Relaxed surfaces of PdSnTi2 (I4/mmm)

Miller indices refer to the conventional cell with roughly a = 4.1 Å, c = 8.0 Å. A slab's termination, or an adsorbate's site, needn't be the most stable one. Unless it was free, the lattice is the bulk crystal's, which may come from another functional.

A (001) slab (3 Pd, 3 Sn and 6 Ti atoms, net moment 7.8 μB), relaxed in r2SCAN with the first 4 atoms held:
12
Lattice="4.0287 0 0 0 4.0287 0 0 0 25.3268" pbc="T T F"
Ti 2.014 0 11.601
Ti 0 2.014 11.601
Pd 0 0 13.726
Sn 2.014 2.014 13.726
Ti 2.014 0 7.381
Ti 0 2.014 7.381
Pd 2.014 2.014 9.414
Sn 0 0 9.483
Ti 2.014 0 15.865
Ti 0 2.014 15.865
Pd 2.014 2.014 17.761
Sn 0 0 18.029

A (113) slab (11 Pd, 11 Sn and 22 Ti atoms, net moment 25.8 μB), relaxed in r2SCAN with the first 16 atoms held:
44
Lattice="5.6975 0 0 2.8487 12.0546 0 0 0 25.2476" pbc="T T F"
Pd 2.849 8.015 10.866
Sn 5.697 8.015 10.866
Ti 4.273 10.524 11.368
Ti 7.122 10.524 11.368
Sn 2.849 0.978 11.87
Pd 5.697 0.978 11.87
Ti 1.424 3.487 12.373
Ti 4.273 3.487 12.373
Sn 2.849 5.996 12.875
Pd 5.697 5.996 12.875
Ti 4.273 8.504 13.377
Ti 7.122 8.504 13.377
Sn 2.849 11.013 13.879
Pd 5.697 11.013 13.879
Ti 1.424 1.467 14.382
Ti 4.273 1.467 14.382
Sn 2.849 5.328 7.494
Ti 1.462 2.84 7.563
Ti 4.235 2.84 7.563
Pd 5.697 5.268 8.056
Ti 4.226 7.638 8.465
Ti 7.169 7.638 8.465
Sn 2.849 10.165 8.633
Pd 5.697 10.195 9.059
Ti 1.428 0.538 9.326
Ti 4.269 0.538 9.326
Pd 2.849 3.029 9.883
Sn 5.697 2.999 9.947
Ti 1.471 5.521 10.291
Ti 4.226 5.521 10.291
Pd 2.849 3.856 14.847
Sn 5.697 3.998 14.813
Ti 4.25 6.466 15.395
Ti 7.144 6.466 15.395
Pd 2.849 8.89 15.846
Sn 5.697 9.006 16.033
Ti 4.297 11.507 16.285
Ti 7.098 11.507 16.285
Pd 5.697 1.835 16.681
Sn 2.849 1.85 17.115
Ti 1.477 4.387 17.226
Ti 4.22 4.387 17.226
Pd 5.697 6.597 17.694
Sn 2.849 6.88 17.935
